Relaxed structures: I41/a CaWO4(101) on R-3m Ba3Nb2O8(01-12)

3 cells of CaWO4(101) on 2 of Ba3Nb2O8(01-12), with [1-3-1] along [20-2-1]; the film is strained by +1.1% and −3.2% in the plane and +1.2% along its normal. The learned potential PET-MAD placed the film on the substrate, for up to three pairs of terminations. DFT then relaxed up to 6 Å on each side of the interface, with the rest of the substrate held and the rest of the film rigid, and the same atoms of each slab alone.

The interface (24 Ba, 24 Ca, 16 Nb, 160 O and 24 W atoms), relaxed in r2SCAN+rVV10:
248
Lattice="6.0061 7.9162 0 -6.0061 7.9162 0 0 0 51.84" pbc="T T F"
O -0.548 5.894 6.819
O -0.548 13.81 6.819
Ba -2.871 4.947 7.395
Ba 3.135 4.947 7.395
O -0.544 0.85 7.787
O -0.544 8.766 7.787
Nb -0.049 7.051 8.153
Nb -0.049 14.967 8.153
O -4.215 6.821 8.621
O 1.791 6.821 8.621
O 1.659 3.398 8.985
O 1.66 11.314 8.985
O -1.536 3.591 9.116
O -1.536 11.507 9.116
Ba -2.746 9.051 9.263
Ba 3.26 9.051 9.263
O -1.215 6.671 9.564
O 4.791 6.67 9.564
Nb 0.084 3.256 9.968
Nb 0.084 11.173 9.968
O -0.064 1.651 10.866
O -0.064 9.567 10.866
Ba -2.985 5.156 11.011
Ba 3.021 5.156 11.011
O 0.237 4.549 11.284
O 0.237 12.465 11.284
O -3.073 7.823 11.62
O 2.933 7.823 11.62
Ba -0.004 7.215 11.976
Ba -0.004 15.131 11.976
O -2.962 10.799 12.176
O 3.044 10.799 12.176
Nb -3.003 9.132 12.941
Nb 3.003 9.132 12.941
O -1.495 5.683 13.653
O 1.495 5.683 13.653
O -1.495 13.599 13.653
O 1.495 13.599 13.653
Ba 0 3.359 13.825
Ba 0 11.276 13.825
O -4.511 8.952 13.998
O -1.495 8.952 13.998
O 1.495 8.952 13.998
O 4.511 8.952 13.998
Nb -3.003 5.503 14.71
Nb 3.003 5.503 14.71
O -3.003 11.765 15.515
O 3.003 11.765 15.515
Ba 0 7.45 15.69
Ba 0 15.366 15.69
O -3.003 6.827 16.001
O 3.003 6.827 16.001
O 0 2.17 16.325
O 0 10.086 16.325
Ba -3.003 9.463 16.637
Ba 3.003 9.463 16.637
O 0 5.148 16.811
O 0 13.064 16.811
Nb 0 3.494 17.617
Nb 0 11.411 17.617
O -4.498 7.961 18.329
O -1.508 7.961 18.329
O 1.508 7.961 18.329
O 4.498 7.961 18.329
Ba -3.003 5.638 18.501
Ba 3.003 5.638 18.501
O -1.508 3.314 18.673
O 1.508 3.314 18.673
O -1.508 11.23 18.673
O 1.508 11.23 18.673
Nb 0 7.781 19.386
Nb 0 15.697 19.386
O 0.045 6.092 20.084
O -0.029 14.054 20.203
Ba -3.001 9.689 20.327
Ba 3.015 9.724 20.315
O -0.043 1.202 20.665
O -0.122 9.058 20.735
O -2.772 4.421 21.029
O 3.138 4.563 21.086
Ba 0.088 3.856 21.305
O -3.264 7.332 21.353
Ba -0.103 11.781 21.434
O 3.009 7.526 21.756
Nb -2.976 5.765 22.279
Nb 3.053 5.815 22.46
O -4.142 10.086 22.739
O 1.689 10.288 22.679
Ba -5.782 7.865 23.03
Ba 0.213 7.967 23.188
O -1.242 2.203 23.265
O 1.403 5.54 23.25
O -1.406 5.812 23.253
O 1.487 13.385 23.265
O -1.394 13.521 23.452
O -1.26 10.266 23.638
Nb 3.006 9.966 23.925
Nb -3.026 10.034 24.209
O 2.455 8.449 24.778
Ba -0.205 4.168 24.866
O -3.315 8.338 24.908
O 2.328 3.503 25.24
Ba 0.217 12.134 25.241
O 2.894 11.168 25.317
O -1.534 5.5 26.817
Ca -3.256 7.135 26.849
O 4.62 8.254 26.811
O -1.5 10.769 26.882
Ca 2.666 9.493 27.013
O 0.643 14.181 27.036
Ca 2.618 4.321 27.259
O 0.509 8.871 27.363
O 0.357 3.65 27.472
O 1.282 6.219 27.741
O -4.8 8.761 27.793
O 1.176 11.447 27.775
W 5.337 7.124 27.947
W -0.866 9.663 28.134
W -1.046 4.463 28.195
O 4.169 5.779 28.153
O -2.042 8.329 28.373
O -2.166 3.077 28.455
O -3.088 5.554 28.939
O 2.85 8.23 28.994
O -3.208 10.812 29.039
W 1.602 6.989 29.298
W -4.456 9.557 29.349
W 1.665 12.212 29.302
O 5.57 7.844 29.61
O -0.522 5.266 29.719
O -0.539 10.483 29.707
O 0.222 7.866 30.042
O 0.3 13.134 29.981
O 0.203 2.551 30.093
O 2.199 5.688 30.388
Ca -1.912 7.014 30.529
O -3.858 8.34 30.515
Ca 4.089 9.589 30.514
O 2.125 10.963 30.501
Ca -1.865 12.271 30.53
Ca 0.576 4.346 31.688
O -3.471 5.61 31.72
O 2.523 8.24 31.726
Ca 0.563 9.614 31.699
O -3.46 10.913 31.75
Ca 0.57 14.892 31.685
O -1.6 3.493 32.169
O 4.406 6.131 32.169
O -1.6 8.77 32.169
O -0.838 6.167 32.521
O 5.168 8.806 32.521
O -0.838 11.444 32.521
W -2.959 4.372 32.914
W 3.046 7.011 32.914
W -2.959 9.65 32.914
O 1.813 5.751 33.249
O -4.193 8.39 33.249
O 1.813 11.029 33.249
O 0.801 2.908 33.754
O 0.801 8.186 33.754
O 0.801 13.463 33.754
W -0.434 1.653 34.091
W -0.434 6.931 34.091
W -0.434 12.208 34.091
O -2.556 5.136 34.484
O 3.45 7.774 34.484
O -2.556 10.413 34.484
O -1.791 2.537 34.838
O -1.791 7.815 34.838
O -1.791 13.092 34.838
O 0.033 0.399 35.284
Ca 2.017 4.341 35.295
O 0.032 5.677 35.284
Ca -3.989 6.98 35.295
Ca 2.017 9.618 35.295
O 0.033 10.954 35.284
O 0.456 2.986 36.513
Ca -1.531 4.325 36.503
Ca 4.475 6.964 36.503
O 0.456 8.264 36.513
Ca -1.531 9.603 36.503
O 0.456 13.541 36.513
O 2.28 6.131 36.964
O -3.726 8.77 36.964
O 2.28 11.409 36.964
O -2.965 6.167 37.316
O 3.041 8.806 37.316
O -2.965 11.444 37.316
W 0.92 1.734 37.709
W 0.92 7.011 37.709
W 0.92 12.288 37.709
O -0.313 0.474 38.044
O -0.313 5.751 38.044
O -0.313 11.029 38.044
O -1.325 2.908 38.548
O -1.325 8.186 38.548
O -1.325 13.463 38.548
W -2.561 6.931 38.886
W 3.445 9.57 38.886
W -2.561 12.208 38.886
O 1.324 2.497 39.279
O 1.324 7.774 39.279
O 1.324 13.052 39.279
O 2.088 5.176 39.633
O -3.918 7.815 39.633
O 2.088 10.453 39.633
O -2.049 5.678 40.048
O 3.957 8.316 40.048
O -2.049 10.955 40.048
Ca -0.075 4.325 40.124
Ca -0.075 9.602 40.124
Ca -0.075 14.88 40.124
O -1.657 2.994 41.35
Ca 2.381 6.962 41.28
O -1.657 8.271 41.35
Ca -3.625 9.601 41.28
Ca 2.381 12.24 41.28
O -1.657 13.549 41.35
O 0.26 0.82 41.745
O 0.26 6.098 41.745
O 0.26 11.375 41.745
O 0.971 3.413 42.22
O 0.971 8.691 42.22
O 0.971 13.968 42.22
W -1.089 1.729 42.485
W -1.089 7.007 42.485
W -1.089 12.284 42.485
O -2.329 5.734 42.764
O 3.677 8.373 42.764
O -2.329 11.012 42.764
O 2.48 5.628 43.449
O -3.526 8.267 43.449
O 2.48 10.905 43.449
W 1.373 4.251 43.782
W -4.634 6.89 43.782
W 1.373 9.528 43.782
O -0.812 2.459 44.072
O -0.812 7.736 44.072
O -0.812 13.014 44.072
O -0.023 5.022 44.545
O -0.023 10.299 44.545
O -0.023 15.577 44.545
Ca -2.163 4.374 44.586
Ca 3.843 7.013 44.586
Ca -2.163 9.652 44.586
O 2.121 3.209 45.007
O -3.885 5.848 45.007
O 2.121 8.487 45.007

The strained slab of I41/a CaWO4(101) alone (24 Ca, 96 O and 24 W atoms), relaxed in r2SCAN+rVV10:
144
Lattice="6.0061 7.9162 0 -6.0061 7.9162 0 0 0 32" pbc="T T F"
O -1.613 5.453 6.904
O 4.393 8.091 6.904
O -1.613 10.73 6.904
Ca 2.666 4.298 7.304
Ca -3.34 6.937 7.304
Ca 2.666 9.575 7.304
O 0.528 3.647 7.383
O 0.528 8.925 7.383
O 0.527 14.202 7.383
O 1.308 6.21 7.841
O -4.697 8.849 7.841
O 1.309 11.488 7.841
W -0.873 4.419 8.139
W 5.133 7.057 8.139
W -0.872 9.696 8.139
O -1.99 3.045 8.463
O 4.016 5.684 8.463
O -1.99 8.322 8.463
O -3.16 5.579 9.135
O 2.846 8.218 9.135
O -3.16 10.857 9.135
W 1.599 6.951 9.421
W -4.407 9.59 9.421
W 1.599 12.229 9.421
O -0.473 5.26 9.696
O 5.533 7.899 9.696
O -0.473 10.537 9.696
O 0.236 2.582 10.142
O 0.236 7.859 10.142
O 0.236 13.137 10.142
O 2.161 5.688 10.564
Ca -1.882 6.988 10.63
O -3.845 8.326 10.564
Ca 4.124 9.627 10.63
O 2.161 10.965 10.564
Ca -1.882 12.266 10.63
Ca 0.578 4.344 11.78
O -3.464 5.62 11.841
O 2.542 8.259 11.841
Ca 0.578 9.621 11.78
O -3.464 10.898 11.841
Ca 0.578 14.899 11.78
O -1.588 3.495 12.271
O 4.418 6.134 12.271
O -1.588 8.772 12.271
O -0.827 6.169 12.623
O 5.179 8.808 12.623
O -0.827 11.447 12.623
W -2.948 4.375 13.016
W 3.058 7.013 13.016
W -2.948 9.652 13.016
O 1.825 5.754 13.351
O -4.181 8.392 13.351
O 1.825 11.031 13.351
O 0.812 2.91 13.855
O 0.812 8.188 13.855
O 0.812 13.465 13.855
W -0.423 1.656 14.193
W -0.423 6.933 14.193
W -0.423 12.211 14.193
O -2.545 5.138 14.586
O 3.462 7.777 14.586
O -2.545 10.416 14.586
O -1.78 2.539 14.94
O -1.78 7.817 14.94
O -1.78 13.094 14.94
O 0.044 0.402 15.386
Ca 2.028 4.343 15.397
O 0.044 5.679 15.386
Ca -3.978 6.982 15.397
Ca 2.028 9.621 15.397
O 0.044 10.957 15.386
O 0.467 2.989 16.615
Ca -1.52 4.327 16.605
Ca 4.486 6.966 16.605
O 0.468 8.266 16.615
Ca -1.52 9.605 16.605
O 0.468 13.544 16.615
O 2.291 6.134 17.066
O -3.715 8.772 17.066
O 2.291 11.411 17.066
O -2.954 6.169 17.418
O 3.052 8.808 17.418
O -2.954 11.447 17.418
W 0.931 1.736 17.81
W 0.931 7.013 17.81
W 0.931 12.291 17.81
O -0.302 0.476 18.146
O -0.302 5.754 18.146
O -0.302 11.031 18.146
O -1.314 2.911 18.65
O -1.314 8.188 18.65
O -1.314 13.465 18.65
W -2.55 6.933 18.988
W 3.456 9.572 18.988
W -2.55 12.211 18.988
O 1.335 2.499 19.381
O 1.335 7.777 19.381
O 1.335 13.054 19.381
O 2.099 5.178 19.735
O -3.907 7.817 19.735
O 2.099 10.456 19.735
Ca -0.064 4.327 20.226
O -2.037 5.68 20.15
O 3.969 8.319 20.15
Ca -0.064 9.604 20.226
O -2.037 10.957 20.15
Ca -0.064 14.882 20.226
Ca 2.392 6.965 21.382
Ca -3.614 9.604 21.382
Ca 2.392 12.242 21.382
O -1.646 2.996 21.452
O -1.646 8.274 21.452
O -1.646 13.551 21.452
O 0.271 0.823 21.847
O 0.271 6.1 21.847
O 0.271 11.377 21.847
O 0.982 3.416 22.322
O 0.982 8.693 22.322
O 0.982 13.971 22.322
W -1.078 1.732 22.587
W -1.078 7.009 22.587
W -1.078 12.287 22.587
O -2.318 5.737 22.866
O 3.688 8.376 22.866
O -2.318 11.014 22.866
O 2.491 5.63 23.551
O -3.515 8.269 23.551
O 2.491 10.908 23.551
W 1.384 4.253 23.884
W -4.622 6.892 23.884
W 1.384 9.531 23.884
O -0.801 2.461 24.174
O -0.801 7.739 24.174
O -0.801 13.016 24.174
O -0.012 5.024 24.647
O -0.012 10.302 24.647
O -0.012 15.579 24.647
Ca -2.152 4.377 24.688
Ca 3.854 7.016 24.688
Ca -2.152 9.654 24.688
O 2.132 3.212 25.109
O -3.874 5.85 25.109
O 2.132 8.489 25.109
